Relaxed surfaces of BaCaO4 (P-1)

Miller indices refer to the conventional cell with roughly a = 4.0 Å, b = 4.1 Å, c = 5.6 Å, alpha = 88.5°, beta = 87.2°, gamma = 80.3°. A slab's termination, or an adsorbate's site, needn't be the most stable one. Unless it was free, the lattice is the bulk crystal's, which may come from another functional.

A (110) slab with F added as an adsorbate (6 Ba, 6 Ca, 1 F and 24 O atoms, net moment 1 μB), relaxed in r2SCAN with the first 20 atoms held:
37
Lattice="5.1211 5.6423 0 -5.2718 5.6423 0 0 0 23.357" pbc="T T F"
O 0.037 3.015 6.686
O -0.038 8.658 6.686
O -2.381 5.261 6.942
O 2.815 5.261 6.942
Ba -4.972 5.901 7.218
Ba 0.224 5.901 7.218
Ca -2.166 3.102 7.565
Ca -2.242 8.744 7.565
O -2.397 6.509 7.718
O 2.799 6.509 7.718
O 0.098 3.074 8.167
O 0.023 8.717 8.167
O -2.641 3.231 9.784
O 2.555 3.231 9.784
O -4.924 5.552 9.898
O 0.273 5.552 9.898
Ca 0.313 3.251 10.429
Ba -2.323 6.072 10.429
Ba 2.874 6.072 10.429
Ca 0.238 8.893 10.429
O 0.353 0.915 11.009
O 0.268 6.593 10.96
O -1.958 3.252 11.08
O -2.039 8.926 11.103
O 0.466 3.658 12.677
O 0.114 8.969 12.763
O 2.866 5.8 13.035
O -2.27 5.598 13.128
Ca -1.784 3.391 13.304
Ca 2.724 3.41 13.476
Ba 0.27 6.296 13.712
O 1.052 8.82 13.793
Ba -4.889 5.855 13.887
O -2.366 6.803 13.961
O 2.915 6.839 13.987
O 0.396 3.493 14.157
F -1.324 9.862 15.07

A (110) slab (6 Ba, 6 Ca and 24 O atoms), relaxed in r2SCAN with the first 20 atoms held:
36
Lattice="5.1211 5.6423 0 -5.2718 5.6423 0 0 0 23.357" pbc="T T F"
O 0.037 3.015 6.686
O -0.038 8.658 6.686
O -2.381 5.261 6.942
O 2.815 5.261 6.942
Ba -4.972 5.901 7.218
Ba 0.224 5.901 7.218
Ca -2.166 3.102 7.565
Ca -2.242 8.744 7.565
O -2.397 6.509 7.718
O 2.799 6.509 7.718
O 0.098 3.074 8.167
O 0.023 8.717 8.167
O -2.641 3.231 9.784
O 2.555 3.231 9.784
O -4.924 5.552 9.898
O 0.273 5.552 9.898
Ca 0.313 3.251 10.429
Ba -2.323 6.072 10.429
Ba 2.874 6.072 10.429
Ca 0.238 8.893 10.429
O 0.293 6.603 10.946
O 0.343 0.938 10.972
O -1.95 3.355 11.075
O -2.022 8.861 11.078
O 0.47 3.387 12.678
O 0.026 9.055 12.814
O -2.171 5.773 13.075
O 2.923 5.505 13.23
Ca 2.73 3.318 13.289
Ca -1.893 3.446 13.343
Ba -4.831 6.023 13.628
Ba 0.394 6.45 13.647
O 3.031 6.91 13.577
O 0.901 9.079 14.031
O -2.285 6.81 14.138
O 0.402 3.509 14.157

A (110) slab with F added as an adsorbate (6 Ba, 6 Ca, 1 F and 24 O atoms, net moment 1 μB), relaxed in HSE06+D4 with the first 20 atoms held:
37
Lattice="5.1211 5.6423 0 -5.2718 5.6423 0 0 0 23.357" pbc="T T F"
O 0.037 3.015 6.686
O -0.038 8.658 6.686
O -2.381 5.261 6.942
O 2.815 5.261 6.942
Ba -4.972 5.901 7.218
Ba 0.224 5.901 7.218
Ca -2.166 3.102 7.565
Ca -2.242 8.744 7.565
O -2.397 6.509 7.718
O 2.799 6.509 7.718
O 0.098 3.074 8.167
O 0.023 8.717 8.167
O -2.641 3.231 9.784
O 2.555 3.231 9.784
O -4.924 5.552 9.898
O 0.273 5.552 9.898
Ca 0.313 3.251 10.429
Ba -2.323 6.072 10.429
Ba 2.874 6.072 10.429
Ca 0.238 8.893 10.429
O 0.281 6.595 10.919
O 0.345 0.9 10.993
O -1.937 3.211 11.047
O -2.054 8.94 11.083
O 0.488 3.856 12.634
O 0.057 8.97 12.728
O -2.232 5.673 13.066
O 2.933 5.939 13.138
Ca -1.755 3.459 13.257
Ca 2.689 3.338 13.437
Ba 0.228 6.439 13.683
O 1.146 8.842 13.685
Ba -4.788 5.623 13.928
O -2.375 6.754 14.031
O 0.403 3.589 14.077
O 3.016 6.795 14.125
F 3.814 4.203 15.06

A (110) slab (6 Ba, 6 Ca and 24 O atoms), relaxed in HSE06+D4 with the first 20 atoms held:
36
Lattice="5.1211 5.6423 0 -5.2718 5.6423 0 0 0 23.357" pbc="T T F"
O 0.037 3.015 6.686
O -0.038 8.658 6.686
O -2.381 5.261 6.942
O 2.815 5.261 6.942
Ba -4.972 5.901 7.218
Ba 0.224 5.901 7.218
Ca -2.166 3.102 7.565
Ca -2.242 8.744 7.565
O -2.397 6.509 7.718
O 2.799 6.509 7.718
O 0.098 3.074 8.167
O 0.023 8.717 8.167
O -2.641 3.231 9.784
O 2.555 3.231 9.784
O -4.924 5.552 9.898
O 0.273 5.552 9.898
Ca 0.313 3.251 10.429
Ba -2.323 6.072 10.429
Ba 2.874 6.072 10.429
Ca 0.238 8.893 10.429
O 0.354 0.928 10.946
O 0.292 6.592 10.923
O -1.958 3.286 11.062
O -2.019 8.884 11.051
O 0.484 3.345 12.67
O 0.002 9.086 12.807
O 2.94 5.615 13.137
O -2.137 5.747 13.069
Ca -1.852 3.434 13.332
Ca 2.736 3.37 13.256
Ba -4.81 6.018 13.59
Ba 0.407 6.5 13.619
O 3.065 6.872 13.846
O -2.279 6.846 14.026
O 0.929 9.099 13.952
O 0.438 3.598 14.111
